Relaxed structures: amorphous Hf68Zr17Al10Si5 oxide

A learned potential made each cell by melting and quenching, and DFT then relaxed it at 0 K.

A cell of the glass, with its volume free (Al4Hf23O66SiZr6), relaxed in r2SCAN+rVV10:
100
Lattice="10.5346 0 0 0 10.5346 0 0 0 10.5346" pbc="T T T"
Zr 0.154 4.225 0.222
O 8.473 2.275 0.426
O 0.73 9.865 0.362
O 8.847 4.938 0.59
Si 6.96 1.784 0.736
O 4.508 6.042 0.698
O 2.366 7.92 0.708
Hf 2.953 9.96 0.763
O 6.96 6.163 1.333
O 1.451 5.266 1.362
O 4.309 0.814 1.451
O 0.011 7.599 1.511
O 6.263 3.079 1.58
O 3.436 3.477 1.588
O 6.86 0.544 1.784
Hf 8.427 7.519 1.818
O 9.959 0.718 1.98
Al 1.775 6.887 2.015
O 4.374 8.603 2.027
O 10.45 3.539 2.299
Hf 7.938 4.463 2.386
Zr 5.206 6.725 2.52
Zr 0.375 9.506 2.562
O 2.235 10.145 2.709
Hf 5.465 10.027 2.791
Hf 4.662 2.454 2.865
O 6.733 8.217 2.915
Hf 1.918 4.074 3.015
O 3.153 6.153 2.979
O 9.053 6.045 3.111
O 9.018 8.966 3.111
Hf 10.102 1.924 3.564
O 6.394 5.244 3.593
O 1.156 7.614 3.617
O 1.643 2.135 3.652
O 8.285 2.949 3.66
O 4.193 0.795 3.948
O 3.655 3.71 4.104
Al 10.342 6.514 4.268
O 1.057 5.262 4.412
O 0.339 0.035 4.473
O 8.436 0.666 4.726
O 5.819 2.654 4.662
O 6.1 9.926 4.746
Hf 2.379 0.534 4.834
O 4.82 7.012 4.785
Hf 7.981 9.106 4.838
Hf 2.785 6.79 4.927
Al 7.438 2.135 5.013
O 9.481 7.634 5.324
O 3.058 8.937 5.253
Hf 6.664 5.811 5.532
O 10.307 2.467 5.617
O 8.389 4.916 5.627
Hf 4.258 3.378 6.01
O 6.862 7.763 5.995
Hf 5.054 8.858 6.181
O 2.712 2.166 6.332
O 3.109 5.169 6.293
O 1.509 7.342 6.447
Zr 9.805 0.63 6.482
O 7.994 2.334 6.718
O 1.278 0.201 6.765
O 5.861 4.528 6.848
O 8.541 9.609 6.797
Hf 9.628 3.924 6.887
O 10.442 5.719 6.955
Al 9.828 7.361 7.026
O 3.818 10.37 6.99
O 5.288 2.021 7.304
Zr 2.23 9.015 7.402
O 4.104 7.706 7.531
Hf 1.804 5.706 7.813
O 6.067 9.785 7.862
O 1.011 3.787 7.992
O 8.36 6.955 7.964
Hf 6.719 3.068 8.19
O 10.506 8.592 8.162
O 10.204 1.391 8.331
Hf 1.762 1.917 8.254
O 8.467 4.193 8.54
Hf 7.674 8.839 8.6
Hf 4.642 0.544 8.705
O 2.163 7.637 8.916
O 3.337 5.361 9.131
O 2.559 0.191 9.229
O 3.553 2.569 9.17
O 6.231 7.37 9.343
O 6.094 4.423 9.606
O 0.406 5.899 9.58
Zr 7.67 5.879 9.629
Hf 4.189 7.342 9.638
O 8.447 10.256 9.745
O 6.222 1.659 9.785
Hf 0.431 7.885 10.035
O 4.447 9.352 9.977
O 0.851 2.373 10.304
O 8.7 7.709 10.336
Hf 9.899 0.888 10.415
Hf 4.229 4.124 10.364

A cell of the glass, with its volume free (Al2Hf23O65Si2Zr6), relaxed in r2SCAN+rVV10:
98
Lattice="10.5045 0 0 0 10.5045 0 0 0 10.5045" pbc="T T T"
Hf 9.591 5.536 0.2
O 0.895 8.975 0.266
Hf 5.216 10.467 0.259
Hf 8.107 2.678 0.431
O 6.202 3.601 0.455
O 3.16 4.137 0.466
O 7.481 6.488 0.466
O 3.018 7.343 0.452
Si 4.61 7.362 0.892
O 0.875 0.989 0.97
Al 1.279 7.413 1.161
O 5.485 8.677 1.174
Hf 9.749 10.156 1.337
O 3.177 10.245 1.417
O 9.754 7.303 1.495
Hf 4.661 2.895 1.599
Al 7.964 7.716 1.612
Hf 1.438 3.617 1.661
O 8.59 4.344 1.68
O 8.654 1.343 1.86
O 5.65 1.154 2.014
O 0.408 5.262 2.008
O 4.766 6.288 2.069
O 7.984 9.403 2.094
O 2.987 2.254 2.611
Hf 1.935 0.488 2.797
O 2.033 7.344 2.77
O 0.383 9.583 2.922
O 0.501 2.447 2.956
O 2.578 4.612 3.22
O 7.75 6.845 3.152
Zr 7.232 0.507 3.276
Hf 9.33 5.515 3.339
O 5.069 3.618 3.424
Zr 3.642 6.21 3.774
O 8.872 3.745 4.233
O 2.708 9.595 4.173
O 4.875 8.201 4.298
O 9.117 0.764 4.406
Hf 1.081 8.152 4.377
Hf 6.742 4.04 4.545
O 6.896 2.038 4.61
Hf 2.92 3.106 4.641
O 7.27 9.463 4.602
O 4.993 0.376 4.694
O 10.494 6.45 4.694
O 1.747 1.348 4.787
Hf 10.244 2.391 4.777
O 5.5 5.796 4.788
Hf 6.814 7.482 4.893
Si 4.15 9.509 4.903
O 1.168 3.841 5.327
O 2.486 7.068 5.323
O 7.86 5.616 5.353
O 0.506 9.587 5.743
O 3.449 4.767 5.784
Zr 8.895 9.887 5.899
O 8.437 7.89 6.135
Hf 5.714 1.537 6.259
O 5.875 3.607 6.29
O 3.49 2.022 6.507
Zr 1.507 5.547 6.477
O 3.797 9.581 6.552
Hf 1.718 0.452 6.739
O 5.722 7.506 6.73
O 0.043 1.643 6.772
O 7.421 0.552 6.885
Hf 5.066 5.533 6.856
Hf 8.85 6.142 7.128
O 10.018 4.469 7.207
O 0.383 7.023 7.322
O 6.936 5.591 7.84
O 3.441 6.683 7.846
O 9.364 9.621 7.836
Hf 4.608 8.46 8.093
O 5.372 1.636 8.23
O 1.986 4.361 8.247
O 1.471 9.65 8.327
Zr 0.078 2.99 8.479
Zr 3.749 2.653 8.592
O 1.852 1.643 8.656
O 4.66 4.509 8.705
Hf 7.853 0.068 8.859
Hf 10.462 8.335 8.936
O 6.206 9.386 8.999
O 9.105 6.785 9.055
O 9.153 1.743 9.331
O 3.799 9.662 9.478
O 8.377 4.253 9.579
Hf 2.939 5.692 9.598
Hf 6.543 5.242 9.763
O 5.025 6.741 9.892
Hf 2.129 0.07 10.131
O 0.986 6.395 10.124
O 8.971 9.385 10.169
O 6.915 1.043 10.362
O 3.898 1.65 10.423
O 0.271 3.698 10.432

A cell of the glass, with its volume free (Al4Hf23O66Si2Zr5), relaxed in r2SCAN+rVV10:
100
Lattice="10.5791 0 0 0 10.5791 0 0 0 10.5791" pbc="T T T"
Hf 6.345 2.278 0.098
Hf 2.898 7.282 0.135
Zr 0.799 9.76 0.098
O 8.452 5.899 0.204
Al 6.793 6.425 0.303
Hf 2.144 2.458 0.434
O 9.383 8.835 0.404
O 8.405 3.188 0.462
O 4.326 1.971 0.621
Hf 4.13 10.403 0.843
O 7.839 0.827 1.318
O 2.53 9.04 1.315
O 0.24 2.064 1.632
O 10.45 4.957 1.712
O 2.91 3.836 1.757
O 6.09 3.247 1.927
O 6.2 6.044 1.887
O 2.947 6.484 1.942
O 4.786 8.579 2.024
O 0.319 9.976 2.101
Hf 8.888 2.487 2.235
O 2.658 1.278 2.308
O 5.231 0.57 2.524
Al 6.92 0.302 2.78
Hf 4.275 2.476 2.76
Si 9.456 5.462 2.939
Hf 1.863 5.075 2.98
O 8.836 6.952 3.02
O 8.236 4.37 3.06
Al 6.401 4.653 3.068
Zr 6.219 7.695 3.144
O 7.556 9.264 3.102
Hf 0.853 1 3.23
Hf 2.977 8.14 3.267
Hf 9.726 8.851 3.261
O 0.876 7.679 3.504
O 7.564 1.665 3.647
O 10.072 2.496 4.023
O 9.712 0.108 4.104
O 5.097 3.859 4.132
O 0.016 5.187 4.146
O 2.474 9.985 4.107
O 2.136 3.563 4.208
O 6.352 5.998 4.329
O 2.726 6.269 4.516
O 4.64 7.925 4.483
O 4.065 1.523 4.841
Si 2.832 0.546 5.225
O 1.4 1.356 5.249
Hf 8.615 1.42 5.359
O 9.973 8.648 5.398
Zr 0.588 6.826 5.478
Hf 0.614 3.391 5.555
Hf 4.806 6.198 5.686
O 7.59 10.211 5.96
Hf 5.033 2.954 6.08
O 9.108 3.384 6.146
O 9.142 6.386 6.077
O 6.854 2.058 6.195
O 6.471 7.471 6.459
O 1.763 8.089 6.505
O 0.984 5.159 6.618
Hf 8.278 8.296 6.638
O 2.727 10.466 6.672
O 3.742 4.44 6.754
O 6.131 4.741 6.827
Hf 0.536 9.801 6.945
O 9.784 0.76 7.023
Hf 8.129 4.965 7.095
Hf 6.395 0.524 7.522
O 0.784 2.768 7.512
O 4.252 7.018 7.487
O 5.08 9.55 7.522
O 4.805 1.766 7.62
Hf 3.233 8.84 7.776
O 9.894 8.49 7.971
O 7.941 6.751 8.331
O 7.49 9.391 8.344
Hf 1.378 4.482 8.519
Zr 5.972 7.9 8.549
Hf 9.681 2.09 8.625
O 1.522 9.619 8.636
O 8.814 3.967 8.681
Zr 4.46 4.747 8.693
O 7.624 1.383 9
O 2.724 5.915 9.268
O 2.951 3.457 9.378
O 10.564 5.619 9.397
O 5.912 3.716 9.504
Hf 9.538 7.294 9.652
O 4.006 8.679 9.715
O 9.892 0.472 9.838
O 5.407 6.274 9.785
O 0.385 3.236 9.971
Hf 7.94 10.109 10.238
O 5.878 0.138 10.325
O 0.982 7.734 10.344
O 2.352 0.561 10.45
Al 9.506 4.467 10.406
O 6.973 8.168 10.498

A cell of the glass, with its volume free (Al4Hf23O68Si2Zr6), relaxed in r2SCAN+rVV10:
103
Lattice="10.7234 0 0 0 10.7234 0 0 0 10.7234" pbc="T T T"
Zr 1.491 9.7 0.046
O 2.414 5.957 0.198
O 7.342 1.43 0.493
O 4.051 3.495 0.539
O 7.008 6.149 0.472
O 4.548 0.972 0.593
O 1.626 3.131 0.723
O 9.163 3.555 0.737
O 10.179 10.361 0.69
O 4.821 7.358 0.768
Hf -0.001 1.927 0.995
Hf 6.803 8.073 1.088
O 1.759 0.615 1.18
O 6.449 3.701 1.187
Hf 5.144 5.28 1.182
O 0.046 5.849 1.226
O 0.741 8.205 1.165
Hf 8.791 5.582 1.357
Zr 3.067 2.058 1.752
O 7.988 9.867 1.908
O 8.549 7.418 2.181
Hf 7.82 2.631 2.293
Hf 1.654 6.484 2.263
Hf 9.941 8.916 2.373
O 9.571 1.675 2.589
O 3.537 5.478 2.566
O 2.884 8.035 2.918
O 5.928 8.811 2.898
O 6.026 5.873 2.982
O 8.653 4.537 3.079
Si 7.003 10.015 3.246
O 6.385 0.801 3.336
O 1.721 2.453 3.285
O 4.233 2.733 3.393
O 1.156 4.978 3.525
O 0.167 10.1 3.591
Hf 4.576 7.171 3.791
O 0.402 7.598 3.75
O 6.785 3.208 3.979
Hf 2.889 4.125 4.131
O 2.454 0.102 4.439
Al 5.554 2.039 4.369
Zr 0.662 1.121 4.516
Hf 1.963 8.947 4.516
O 7.975 9.716 4.491
Hf 10.127 4.762 4.642
Hf 7.116 5.254 4.755
O 10.285 2.835 4.909
O 8.959 6.423 5.031
O 3.451 5.922 5.059
O 6.135 7.071 5.203
O 4.013 8.612 5.214
O 8.429 4.118 5.736
O 9.733 0.806 6.041
O 4.875 1.707 5.979
Al 8.873 2.476 6.09
O 2.674 3.799 6.091
O 5.813 4.66 6.225
O 0.526 5.515 6.15
Hf 10.408 7.421 6.171
O 0.525 9.398 6.227
O 1.876 7.526 6.319
Hf 8.319 10.192 6.45
O 1.335 1.428 6.457
O 7.409 1.454 6.537
Al 2.312 5.715 6.532
Hf 5.411 8.196 6.643
O 8.559 8.253 6.932
O 6.297 9.934 6.906
Hf 3.108 2.034 7.147
Al 5.866 0.892 7.21
O 3.404 0.02 7.442
O 9.67 2.859 7.649
Zr 2.169 9.199 7.651
O 3.905 8.049 7.937
Zr 0.004 1.164 7.998
Hf 6.067 4.847 8.114
O 8.068 5.253 8.085
O 6.259 7.012 8.165
O 10.37 7.15 8.212
O 2.653 5.621 8.318
O 8.86 10.639 8.444
O 4.367 3.143 8.59
Hf 8.302 7.19 8.669
O 1.89 2.294 8.773
O 5.523 0.762 9.007
O 0.956 10.316 8.957
O 7.062 3.293 9.114
Zr 9.162 3.869 9.298
O 0.522 4.448 9.399
O 1.827 7.994 9.465
Hf 2.621 3.967 9.681
Hf 3.74 7.124 9.718
O 4.821 5.363 9.779
O 9.91 1.732 9.921
Hf 0.545 6.342 9.917
O 9.252 5.91 10.068
O 3.596 9.561 10.167
Si 4.903 10.511 10.237
O 8.298 8.482 10.274
Hf 5.73 2.515 10.363
Hf 8.393 10.59 10.404
O 6.226 9.679 10.614

A cell of the glass, with its volume free (Al4Hf23O66SiZr6), relaxed in r2SCAN+rVV10:
100
Lattice="10.7839 0 0 0 10.7839 0 0 0 10.7839" pbc="T T T"
Hf 2.455 3.977 0.094
Hf 10.26 9.078 0.058
O 0.892 10.661 0.243
Al 10.58 1.318 0.353
O 0.747 7.436 0.462
O 3.81 0.286 0.557
O 3.546 8.218 0.619
O 9.173 0.014 0.674
O 6.883 1.247 0.924
O 8.936 5.28 0.855
O 0.614 4.575 0.983
O 3.067 5.668 1.03
O 6.139 8.882 1.212
Zr 4.85 1.938 1.353
Hf 6.962 5.355 1.602
O 9.794 2.154 1.687
O 9.54 8.451 1.748
O 3.084 3.091 1.842
O 5.526 3.859 1.784
Hf 2.132 7.489 1.809
O 5.197 6.418 2.098
Hf 9.922 4.078 2.308
Hf 8.234 0.472 2.444
O 7.655 6.841 2.858
O 7.969 4.185 2.974
Zr 3.794 4.666 2.987
Hf 6.068 8.08 3.034
O 4.993 1.08 3.068
Al 9.339 7.334 3.091
O 10.387 5.9 3.346
O 2.353 6.182 3.359
O 7.116 9.888 3.399
O 1.456 8.559 3.473
O 4.223 8.776 3.746
O 7.826 1.795 3.851
O 9.585 0.03 3.999
O 10.572 3.289 4.145
Al 7.167 3.342 4.279
O 9.395 8.33 4.532
O 2.638 3.831 4.563
O 5.479 3.794 4.55
O 4.429 6.025 4.618
Zr 4.641 10.654 4.585
Hf 2.959 7.516 4.873
Hf 0.602 5.009 4.995
Hf 0.282 9.472 4.952
O 3.075 0.878 5.128
O 6.519 8.186 5.14
Hf 9.494 1.86 5.223
Hf 7.948 9.714 5.35
Si 5.108 4.969 5.631
O 6.274 0.321 5.651
O 0.441 0.54 5.797
O 8.042 3.426 5.781
O 1.678 6.409 5.967
O 2.041 9.008 5.991
O 9.889 5.402 6.135
Zr 2.816 2.501 6.184
O 6.373 5.715 6.25
O 8.628 0.523 6.543
O 4.649 9.476 6.676
O 4.141 4.355 6.827
O 3.928 7.123 6.832
O 9.976 9.151 6.799
O 1.412 4.066 6.894
Hf 6.001 7.672 7.028
O 10.165 2.38 7.059
O 4.575 1.894 7.177
Zr 8.246 4.982 7.223
O 7.258 9.309 7.323
Hf 5.755 0.178 7.635
Hf 10.397 0.284 7.674
Hf 2.531 5.721 7.721
O 7.881 6.997 7.69
Hf 2.931 8.932 7.812
O 1.931 1.887 8.075
Al 8.834 8.459 8.102
O 6.741 4.289 8.404
Hf 0.319 3.223 8.527
O 1.37 10.168 8.524
Hf 5.132 3.321 8.556
O 2.097 7.366 8.688
O 6.534 1.767 8.823
O 9.592 4.615 8.857
O 3.952 10.49 8.857
O 4.925 7.964 9.139
O 9.172 9.981 9.101
O 1.327 4.897 9.331
O 3.901 5.017 9.349
O 9.815 1.62 9.46
O 9.684 7.6 9.502
O 6.517 10.168 9.51
Hf 2.411 0.738 9.784
Hf 7.862 0.755 9.955
O 3.905 2.551 10.126
Zr 10.369 5.832 10.321
O 1.176 2.366 10.467
O 6.417 5.887 10.568
Hf 4.612 6.513 10.589
Hf 4.948 9.547 10.622

A cell of the glass, with its volume free (Al2Hf23O65Si2Zr6), relaxed in r2SCAN+rVV10:
98
Lattice="10.5129 0 0 0 10.5129 0 0 0 10.5129" pbc="T T T"
O 2.283 4.677 0.145
O 7.239 1.631 0.226
Hf 3.805 8.892 0.169
O 8.345 4.094 0.299
O 8.468 9.894 0.343
Zr 1.439 6.354 0.609
O 7.344 6.489 0.606
Hf 9.236 1.468 0.655
O 0.393 0.187 0.881
Zr 2.075 2.862 0.924
O 3.903 6.994 0.896
Hf 5.983 3.04 1.047
O 10.037 5.973 1.029
O 5.437 10.036 0.973
O 10.498 2.957 1.078
O 4.101 2.371 1.378
O 5.221 4.874 1.398
Zr 8.541 7.851 1.562
O 3.125 9.816 1.812
Hf 9.175 4.513 2.148
O 1.923 6.751 2.557
O 10.028 8.957 2.572
Hf 1.355 10.221 2.632
O 7.329 3.62 2.726
O 2.902 4.14 2.665
Hf 3.957 5.839 2.676
O 8.583 1.212 2.779
O 5.856 1.712 2.829
O 7.291 8.935 2.751
O 1.906 1.715 2.869
Hf 5.413 9.99 2.91
O 8.765 6.351 3.203
Hf 3.791 2.5 3.499
O 10.36 3.764 3.476
O 4.702 8.227 3.473
Si 7.311 1.865 3.64
O 5.864 5.858 3.572
Hf 8.881 9.856 4.065
O 1.956 9.159 4.241
O 0.182 0.474 4.256
O 4.086 0.472 4.282
Al 6.628 4.33 4.346
O 6.951 0.282 4.385
Hf 0.697 2.478 4.648
O 4.926 3.773 4.572
Hf 1.752 7.157 4.559
O 3.368 6.007 4.67
Hf 5.913 7.39 4.789
O 7.425 2.766 4.971
O 10.169 8.466 5.139
O 2.535 3.046 5.212
Hf 9.066 6.768 5.211
O 0.365 5.895 5.294
O 7.639 8.381 5.311
O 7.409 5.537 5.448
Si 4.24 0.15 5.875
O 10.032 3.42 6.015
O 8.97 0.263 6.096
O 5.147 9.275 6.086
Zr 0.948 9.809 6.079
Hf 3.97 4.679 6.248
O 5.308 1.235 6.446
O 5.098 6.617 6.423
O 2.167 8.021 6.374
Hf 7.045 0.03 6.504
O 2.851 0.249 6.653
O 0.663 1.28 6.691
O 5.906 4.179 6.979
O 2.248 5.479 7.11
Hf 0.271 4.936 7.217
Al 7.419 5.124 7.216
O 9.088 6.234 7.205
Hf 9.405 2.123 7.516
O 3.701 3.133 7.665
O 7.432 1.535 7.837
Hf 5.293 7.99 7.935
Zr 2.175 1.912 8.015
O 0.627 9.126 8.008
O 8.623 4.048 8.114
O 6.933 9.305 8.074
Hf 5.617 2.534 8.184
Hf 2.167 7.339 8.206
O 0.669 3.234 8.298
O 6.879 6.192 8.591
O 3.589 8.898 8.58
O 4.047 6.449 8.793
O 0.563 6.111 8.984
O 5.126 0.868 9.187
O 9.75 0.947 9.196
O 5.687 3.873 9.703
Zr 8.776 5.765 9.658
Hf 10.37 9.486 9.807
O 2.284 1.559 9.909
O 5.679 8.229 9.945
Hf 6.649 10.298 9.906
O 9.373 7.791 10.077
Hf 5.484 5.968 10.233
O 1.723 8.249 10.276
